Relaxed structures: Cmcm ScGe2(010) on Fm-3m CeO2(110)

3 cells of ScGe2(010) on 2 of CeO2(110), with [100] along [1-10]; the film is strained by −0.9% and −4.3% in the plane and +2.4% along its normal. The learned potential PET-MAD placed the film on the substrate, for up to three pairs of terminations. DFT then relaxed up to 6 Å on each side of the interface, with the rest of the substrate held and the rest of the film rigid, and the same atoms of each slab alone.

The interface (20 Ce, 24 Ge, 40 O and 12 Sc atoms), relaxed in r2SCAN+rVV10:
96
Lattice="3.8341 0 0 0 10.8444 0 0 0 46.08" pbc="T T F"
O 0 1.415 6.784
O 3.826 3.987 6.788
O 0 6.837 6.784
O 3.826 9.41 6.788
Ce 1.918 2.706 6.912
Ce 1.918 8.128 6.912
Ce 0.001 5.419 8.548
Ce 0.001 10.841 8.548
O 1.92 1.36 8.659
O 1.917 4.057 8.659
O 1.92 6.782 8.659
O 1.917 9.479 8.659
O 0.001 1.354 10.576
Ce 1.918 2.711 10.62
O 3.833 4.06 10.574
O 0.001 6.776 10.576
Ce 1.918 8.133 10.62
O 3.833 9.482 10.574
Ce 0 0 12.484
O 1.917 1.355 12.484
O 1.917 4.067 12.484
Ce 0 5.422 12.484
O 1.917 6.778 12.484
O 1.917 9.489 12.484
O 0 1.355 14.401
Ce 1.917 2.711 14.401
O 0 4.067 14.401
O 0 6.778 14.401
Ce 1.917 8.133 14.401
O 0 9.489 14.401
Ce 0 0 16.318
O 1.917 1.355 16.318
O 1.917 4.067 16.318
Ce 0 5.422 16.318
O 1.917 6.778 16.318
O 1.917 9.489 16.318
O 0 1.355 18.235
Ce 1.917 2.711 18.235
O 0 4.067 18.235
O 0 6.778 18.235
Ce 1.917 8.133 18.235
O 0 9.489 18.235
Ce 0 0.011 20.108
Ce 0 5.412 20.109
O 1.917 1.374 20.235
O 1.917 4.05 20.235
O 1.917 6.771 20.162
O 1.917 9.497 20.162
Ce 1.917 8.135 22.02
Ce 1.917 2.712 22.125
O 0 6.782 22.076
O 0 9.488 22.076
O 0 1.364 22.21
O 0 4.062 22.212
Ce 3.833 5.514 23.862
Ce 3.834 10.758 23.861
O 1.917 6.866 24.106
O 1.916 9.408 24.105
O 1.916 1.197 24.432
O 1.917 4.234 24.436
Sc 1.916 8.138 25.691
Sc 1.916 1.03 26.402
Sc 1.916 4.405 26.405
Ge 3.833 6.326 26.903
Ge 3.833 9.953 26.901
Ge 3.833 2.717 27.152
Ge 3.833 8.14 28.579
Ge 3.833 0.855 28.788
Ge 3.833 4.579 28.789
Sc 1.916 6.38 29.334
Sc 1.916 9.9 29.334
Sc 1.916 2.717 29.419
Ge 1.912 0.91 31.648
Ge 0.003 2.716 31.576
Ge 1.912 4.525 31.648
Ge 0.003 6.33 31.576
Ge 1.912 8.14 31.648
Ge 0.003 9.945 31.576
Sc 3.832 0.913 33.846
Sc 3.832 4.528 33.846
Sc 3.832 8.143 33.846
Ge 1.914 2.722 34.584
Ge 1.914 6.337 34.584
Ge 1.914 9.952 34.584
Ge 1.918 0.915 36.294
Ge 1.918 4.53 36.294
Ge 1.918 8.145 36.294
Sc 0.001 2.722 36.971
Sc 0.001 6.337 36.971
Sc 0.001 9.951 36.971
Ge 0.002 0.919 39.318
Ge 1.917 2.723 39.273
Ge 0.002 4.534 39.318
Ge 1.917 6.338 39.273
Ge 0.002 8.149 39.318
Ge 1.917 9.952 39.273

The strained slab of Cmcm ScGe2(010) alone (24 Ge and 12 Sc atoms), relaxed in r2SCAN+rVV10:
36
Lattice="3.8341 0 0 0 10.8444 0 0 0 25.92" pbc="T T F"
Sc 1.913 0.91 6.556
Sc 1.913 4.524 6.556
Sc 1.913 8.139 6.556
Ge 3.83 2.717 6.861
Ge 3.83 6.332 6.861
Ge 3.83 9.947 6.861
Ge 3.83 0.91 8.671
Ge 3.83 4.524 8.672
Ge 3.83 8.139 8.672
Sc 1.913 2.717 9.426
Sc 1.913 6.332 9.426
Sc 1.913 9.947 9.426
Ge 0 2.715 11.615
Ge 0 6.329 11.615
Ge 0 9.944 11.615
Ge 1.909 0.909 11.686
Ge 1.909 4.524 11.686
Ge 1.909 8.139 11.686
Sc 3.828 0.912 13.884
Sc 3.828 4.527 13.884
Sc 3.828 8.142 13.884
Ge 1.911 2.721 14.623
Ge 1.911 6.336 14.623
Ge 1.911 9.951 14.623
Ge 1.915 0.914 16.332
Ge 1.915 4.529 16.332
Ge 1.915 8.144 16.332
Sc 3.832 2.721 17.01
Sc 3.832 6.336 17.01
Sc 3.832 9.95 17.01
Ge 1.913 2.722 19.311
Ge 1.913 6.337 19.311
Ge 1.913 9.951 19.311
Ge 3.832 0.918 19.356
Ge 3.832 4.533 19.356
Ge 3.832 8.148 19.356
